Relaxed structures: P-3m1 Sb2Te(0001) on R3m GeTe(11-20)

10 cells of Sb2Te(0001) on 6 of GeTe(11-20), with [1-100] along [1-100]; the film is strained by −0.4% and −3.2% in the plane and +3.0% along its normal. The learned potential PET-MAD placed the film on the substrate, for up to three pairs of terminations. DFT then relaxed up to 6 Å on each side of the interface, with the rest of the substrate held and the rest of the film rigid, and the same atoms of each slab alone.

The strained slab of P-3m1 Sb2Te(0001) alone (60 Sb and 30 Te atoms), relaxed in r2SCAN+rVV10:
90
Lattice="-4.0385 6.0019 0 -17.84 -12.0039 0 0 0 28.8" pbc="T T F"
Sb -17.098 -9.066 6.637
Sb -20.899 -7.262 6.636
Sb -13.529 -6.664 6.638
Sb -17.331 -4.865 6.636
Sb -9.961 -4.268 6.636
Sb -13.764 -2.465 6.636
Sb -6.393 -1.865 6.637
Sb -10.195 -0.063 6.637
Sb -2.823 0.538 6.636
Sb -6.628 2.337 6.636
Sb -19.539 -9.283 8.188
Sb -15.972 -6.884 8.187
Sb -19.773 -5.08 8.187
Sb -12.402 -4.481 8.187
Sb -16.206 -2.682 8.187
Sb -8.835 -2.083 8.186
Sb -12.637 -0.283 8.187
Sb -5.265 0.319 8.185
Sb -9.069 2.119 8.187
Sb -5.502 4.52 8.186
Sb -18.179 -11.312 10.542
Sb -14.613 -8.912 10.543
Sb -18.415 -7.111 10.542
Sb -11.042 -6.511 10.542
Sb -14.846 -4.71 10.541
Sb -7.475 -4.111 10.542
Sb -11.279 -2.311 10.541
Sb -3.907 -1.709 10.542
Sb -7.711 0.091 10.541
Sb -4.142 2.491 10.542
Sb -17.054 -9.135 12.09
Sb -20.857 -7.335 12.09
Sb -13.486 -6.734 12.09
Sb -17.29 -4.934 12.09
Sb -9.918 -4.334 12.09
Sb -13.722 -2.533 12.09
Sb -6.35 -1.933 12.09
Sb -10.153 -0.132 12.09
Sb -2.782 0.468 12.09
Sb -6.585 2.269 12.09
Te -19.529 -9.301 14.766
Te -15.961 -6.9 14.766
Te -19.765 -5.1 14.766
Te -12.393 -4.5 14.766
Te -16.197 -2.699 14.766
Te -8.825 -2.099 14.766
Te -12.629 -0.298 14.766
Te -5.257 0.302 14.766
Te -9.061 2.102 14.766
Te -5.493 4.503 14.766
Sb -18.175 -11.313 16.493
Sb -14.607 -8.912 16.493
Sb -18.41 -7.112 16.493
Sb -11.039 -6.512 16.493
Sb -14.842 -4.711 16.493
Sb -7.471 -4.111 16.493
Sb -11.274 -2.31 16.493
Sb -3.903 -1.71 16.493
Sb -7.706 0.09 16.493
Sb -4.138 2.491 16.493
Te -17.046 -9.144 18.454
Te -20.849 -7.344 18.454
Te -13.477 -6.744 18.454
Te -17.281 -4.943 18.454
Te -9.909 -4.343 18.454
Te -13.713 -2.542 18.454
Te -6.341 -1.942 18.454
Te -10.145 -0.141 18.454
Te -2.773 0.459 18.454
Te -6.577 2.259 18.454
Sb -19.483 -9.362 20.453
Sb -15.915 -6.962 20.453
Sb -19.718 -5.161 20.453
Sb -12.347 -4.561 20.453
Sb -16.15 -2.76 20.453
Sb -8.779 -2.16 20.453
Sb -12.582 -0.359 20.453
Sb -5.211 0.241 20.453
Sb -9.014 2.041 20.453
Sb -5.446 4.442 20.453
Te -18.128 -11.389 22.164
Te -14.56 -8.989 22.164
Te -18.363 -7.188 22.164
Te -10.992 -6.588 22.164
Te -14.795 -4.787 22.164
Te -7.424 -4.187 22.164
Te -11.227 -2.386 22.164
Te -3.856 -1.786 22.164
Te -7.659 0.014 22.164
Te -4.091 2.415 22.164

The interface (66 Ge, 60 Sb and 96 Te atoms), relaxed in r2SCAN+rVV10:
222
Lattice="-4.0385 6.0019 0 -17.84 -12.0039 0 0 0 53.76" pbc="T T F"
Te -18.055 -9.243 7.032
Te -17.774 -3.241 7.032
Te -13.454 -3.241 7.032
Te -9.135 -3.241 7.032
Te -8.854 2.761 7.032
Te -4.534 2.761 7.032
Ge -17.859 -5.934 7.301
Ge -13.539 -5.934 7.301
Ge -9.22 -5.934 7.301
Ge -8.939 0.068 7.301
Ge -4.619 0.068 7.301
Ge -0.3 0.068 7.301
Ge -15.76 -9.067 8.912
Ge -15.479 -3.065 8.912
Ge -11.16 -3.065 8.912
Ge -6.84 -3.065 8.912
Ge -6.559 2.937 8.912
Ge -2.24 2.937 8.912
Te -20.076 -6.221 9.105
Te -15.756 -6.221 9.105
Te -11.437 -6.221 9.105
Te -11.156 -0.219 9.105
Te -6.836 -0.219 9.105
Te -2.517 -0.219 9.105
Te -18.018 -9.209 11.299
Te -13.698 -9.209 11.299
Te -13.417 -3.207 11.299
Te -9.098 -3.207 11.299
Te -4.778 -3.207 11.299
Te -4.497 2.795 11.299
Ge -17.646 -5.924 11.378
Ge -13.326 -5.924 11.378
Ge -9.007 -5.924 11.378
Ge -8.726 0.078 11.378
Ge -4.406 0.078 11.378
Ge -0.087 0.078 11.378
Ge -15.558 -9.016 13.362
Te -20.026 -6.209 13.362
Te -15.707 -6.209 13.362
Te -11.387 -6.209 13.362
Ge -15.277 -3.014 13.362
Ge -10.958 -3.014 13.362
Ge -6.638 -3.014 13.362
Te -11.106 -0.207 13.362
Te -6.787 -0.207 13.362
Te -2.467 -0.207 13.362
Ge -6.358 2.988 13.362
Ge -2.038 2.988 13.362
Te -18.007 -9.21 15.451
Te -13.688 -9.21 15.451
Ge -17.578 -6.015 15.451
Ge -13.258 -6.015 15.451
Ge -8.939 -6.015 15.451
Te -13.407 -3.208 15.451
Te -9.087 -3.208 15.451
Te -4.768 -3.208 15.451
Ge -8.658 -0.013 15.451
Ge -4.338 -0.013 15.451
Ge -0.019 -0.013 15.451
Te -4.487 2.794 15.451
Ge -15.558 -9.016 17.539
Te -20.026 -6.209 17.539
Te -15.707 -6.209 17.539
Te -11.387 -6.209 17.539
Ge -15.277 -3.014 17.539
Ge -10.958 -3.014 17.539
Ge -6.638 -3.014 17.539
Te -11.106 -0.207 17.539
Te -6.787 -0.207 17.539
Te -2.467 -0.207 17.539
Ge -6.358 2.988 17.539
Ge -2.038 2.988 17.539
Te -18.007 -9.21 19.627
Te -13.688 -9.21 19.627
Ge -17.578 -6.015 19.627
Ge -13.258 -6.015 19.627
Ge -8.939 -6.015 19.627
Te -13.407 -3.208 19.627
Te -9.087 -3.208 19.627
Te -4.768 -3.208 19.627
Ge -8.658 -0.013 19.627
Ge -4.338 -0.013 19.627
Ge -0.019 -0.013 19.627
Te -4.487 2.794 19.627
Ge -15.558 -9.016 21.715
Te -20.026 -6.209 21.715
Te -15.707 -6.209 21.715
Te -11.387 -6.209 21.715
Ge -15.277 -3.014 21.715
Ge -10.958 -3.014 21.715
Ge -6.638 -3.014 21.715
Te -11.106 -0.207 21.715
Te -6.787 -0.207 21.715
Te -2.467 -0.207 21.715
Ge -6.358 2.988 21.715
Ge -2.038 2.988 21.715
Ge -17.652 -5.923 23.699
Ge -13.318 -5.911 23.699
Ge -9.024 -5.925 23.703
Ge -8.732 0.077 23.698
Ge -4.414 0.069 23.704
Ge -0.073 0.072 23.713
Te -18.01 -9.216 23.781
Te -17.729 -3.211 23.767
Te -13.407 -3.2 23.76
Te -9.13 -3.21 23.79
Te -4.807 -3.209 23.785
Te -4.506 2.79 23.787
Te -20.02 -6.208 25.973
Te -15.758 -6.207 25.997
Te -11.455 -6.188 25.991
Ge -6.904 -3.061 26.037
Ge -15.489 -3.042 26.037
Te -11.229 -0.198 25.987
Te -6.853 -0.2 25.999
Te -2.556 -0.19 25.969
Ge -6.556 2.954 26.015
Ge -15.715 -9.07 26.065
Ge -11.214 -3.053 26.093
Ge -2.19 2.942 26.052
Ge -17.807 -5.89 27.84
Ge -13.547 -5.887 27.837
Ge -8.979 0.105 27.8
Ge -4.627 0.144 27.822
Ge -0.278 0.08 27.764
Te -17.997 -9.258 27.915
Ge -9.245 -5.866 27.859
Te -17.7 -3.2 27.914
Te -13.515 -3.206 27.936
Te -4.882 -3.233 27.858
Te -4.545 2.831 27.879
Te -9.195 -3.186 27.962
Te -11.546 -7.406 31.09
Te -15.39 -5.644 31.088
Te -7.909 -5.074 31.118
Te -8.139 -0.805 31.136
Te -15.199 -9.863 31.175
Te -18.969 -7.999 31.209
Te -11.732 -3.232 31.152
Te -0.859 -0.239 31.184
Te -4.323 -2.586 31.28
Te -4.612 1.5 31.27
Sb -13.993 -7.636 32.821
Sb -10.401 -5.27 32.849
Sb -14.207 -3.447 32.816
Sb -17.568 -10.051 32.892
Sb -17.815 -5.843 32.897
Sb -6.815 -2.865 32.885
Sb -10.626 -1.063 32.858
Sb -7.063 1.322 32.938
Sb -3.512 3.759 32.928
Sb -3.266 -0.462 32.999
Te -12.841 -5.489 34.827
Te -13.069 -1.309 34.839
Te -16.408 -7.876 34.873
Te -20.221 -6.072 34.883
Te -16.643 -3.667 34.873
Te -9.269 -3.108 34.888
Te -5.717 -0.718 34.901
Te -9.52 1.103 34.9
Te -2.146 1.741 34.956
Te -5.94 3.492 34.955
Sb -15.037 -9.936 36.882
Sb -18.84 -8.135 36.882
Sb -11.469 -7.535 36.882
Sb -15.272 -5.734 36.882
Sb -7.901 -5.134 36.882
Sb -11.704 -3.333 36.882
Sb -4.333 -2.733 36.882
Sb -8.136 -0.933 36.882
Sb -0.765 -0.333 36.882
Sb -4.568 1.468 36.882
Te -17.487 -10.147 38.61
Te -13.919 -7.746 38.61
Te -17.722 -5.946 38.61
Te -10.351 -5.345 38.61
Te -14.154 -3.545 38.61
Te -6.783 -2.945 38.61
Te -10.586 -1.144 38.61
Te -3.215 -0.544 38.61
Te -7.018 1.257 38.61
Te -3.45 3.658 38.61
Sb -16.398 -7.91 41.281
Sb -20.201 -6.11 41.281
Sb -12.83 -5.509 41.281
Sb -16.633 -3.709 41.281
Sb -9.262 -3.108 41.281
Sb -13.065 -1.308 41.281
Sb -5.694 -0.708 41.281
Sb -9.497 1.093 41.281
Sb -2.126 1.693 41.281
Sb -5.929 3.494 41.281
Sb -15.037 -9.933 42.83
Sb -18.84 -8.132 42.83
Sb -11.469 -7.532 42.83
Sb -15.272 -5.731 42.83
Sb -7.901 -5.131 42.83
Sb -11.704 -3.331 42.83
Sb -4.333 -2.73 42.83
Sb -8.136 -0.93 42.83
Sb -0.765 -0.33 42.83
Sb -4.568 1.471 42.83
Sb -17.475 -10.157 45.183
Sb -13.907 -7.757 45.183
Sb -17.71 -5.956 45.183
Sb -10.339 -5.356 45.183
Sb -14.142 -3.555 45.183
Sb -6.771 -2.955 45.183
Sb -10.574 -1.154 45.183
Sb -3.203 -0.554 45.183
Sb -7.006 1.246 45.183
Sb -3.438 3.647 45.183
Sb -16.351 -7.979 46.731
Sb -20.154 -6.178 46.731
Sb -12.783 -5.578 46.731
Sb -16.586 -3.777 46.731
Sb -9.215 -3.177 46.731
Sb -13.018 -1.377 46.731
Sb -5.647 -0.776 46.731
Sb -9.45 1.024 46.731
Sb -2.079 1.625 46.731
Sb -5.882 3.425 46.731

The strained slab of P-3m1 Sb2Te(0001) alone (60 Sb and 30 Te atoms), relaxed in r2SCAN+rVV10:
90
Lattice="-4.0385 6.0019 0 -17.84 -12.0039 0 0 0 28.8" pbc="T T F"
Te -15.109 -9.831 6.625
Te -18.913 -8.031 6.625
Te -11.541 -7.43 6.625
Te -15.344 -5.63 6.625
Te -7.972 -5.029 6.624
Te -11.776 -3.229 6.624
Te -4.405 -2.629 6.624
Te -8.208 -0.828 6.624
Te -0.837 -0.228 6.625
Te -4.641 1.572 6.624
Sb -17.552 -10.051 8.327
Sb -13.984 -7.65 8.327
Sb -17.788 -5.85 8.327
Sb -10.416 -5.249 8.327
Sb -14.219 -3.449 8.327
Sb -6.848 -2.849 8.327
Sb -10.651 -1.048 8.327
Sb -3.281 -0.448 8.327
Sb -7.084 1.353 8.327
Sb -3.516 3.753 8.327
Te -16.421 -7.883 10.326
Te -20.224 -6.083 10.326
Te -12.852 -5.482 10.326
Te -16.656 -3.682 10.325
Te -9.284 -3.082 10.326
Te -13.088 -1.281 10.326
Te -5.717 -0.681 10.326
Te -9.52 1.12 10.326
Te -2.149 1.72 10.326
Te -5.952 3.52 10.326
Sb -15.05 -9.922 12.314
Sb -18.853 -8.122 12.314
Sb -11.482 -7.521 12.314
Sb -15.285 -5.721 12.314
Sb -7.914 -5.12 12.314
Sb -11.717 -3.32 12.314
Sb -4.346 -2.72 12.314
Sb -8.149 -0.919 12.314
Sb -0.778 -0.319 12.314
Sb -4.581 1.482 12.314
Te -17.499 -10.133 14.042
Te -13.931 -7.733 14.042
Te -17.735 -5.932 14.042
Te -10.363 -5.332 14.042
Te -14.167 -3.531 14.042
Te -6.795 -2.931 14.042
Te -10.599 -1.131 14.042
Te -3.228 -0.53 14.042
Te -7.031 1.27 14.042
Te -3.463 3.671 14.042
Sb -16.411 -7.897 16.713
Sb -20.214 -6.096 16.713
Sb -12.843 -5.496 16.713
Sb -16.646 -3.695 16.713
Sb -9.275 -3.095 16.713
Sb -13.078 -1.295 16.713
Sb -5.707 -0.694 16.713
Sb -9.51 1.106 16.713
Sb -2.139 1.706 16.713
Sb -5.942 3.507 16.713
Sb -15.05 -9.919 18.261
Sb -18.853 -8.119 18.261
Sb -11.482 -7.518 18.261
Sb -15.285 -5.718 18.261
Sb -7.914 -5.118 18.261
Sb -11.717 -3.317 18.261
Sb -4.346 -2.717 18.261
Sb -8.149 -0.916 18.261
Sb -0.778 -0.316 18.261
Sb -4.581 1.484 18.261
Sb -17.487 -10.144 20.615
Sb -13.919 -7.743 20.615
Sb -17.723 -5.942 20.615
Sb -10.351 -5.342 20.615
Sb -14.155 -3.542 20.615
Sb -6.783 -2.942 20.615
Sb -10.587 -1.141 20.615
Sb -3.216 -0.541 20.615
Sb -7.019 1.26 20.615
Sb -3.451 3.661 20.615
Sb -16.363 -7.965 22.163
Sb -20.167 -6.165 22.163
Sb -12.795 -5.564 22.163
Sb -16.599 -3.764 22.163
Sb -9.227 -3.164 22.163
Sb -13.031 -1.363 22.163
Sb -5.66 -0.763 22.163
Sb -9.463 1.038 22.163
Sb -2.091 1.638 22.163
Sb -5.895 3.439 22.163
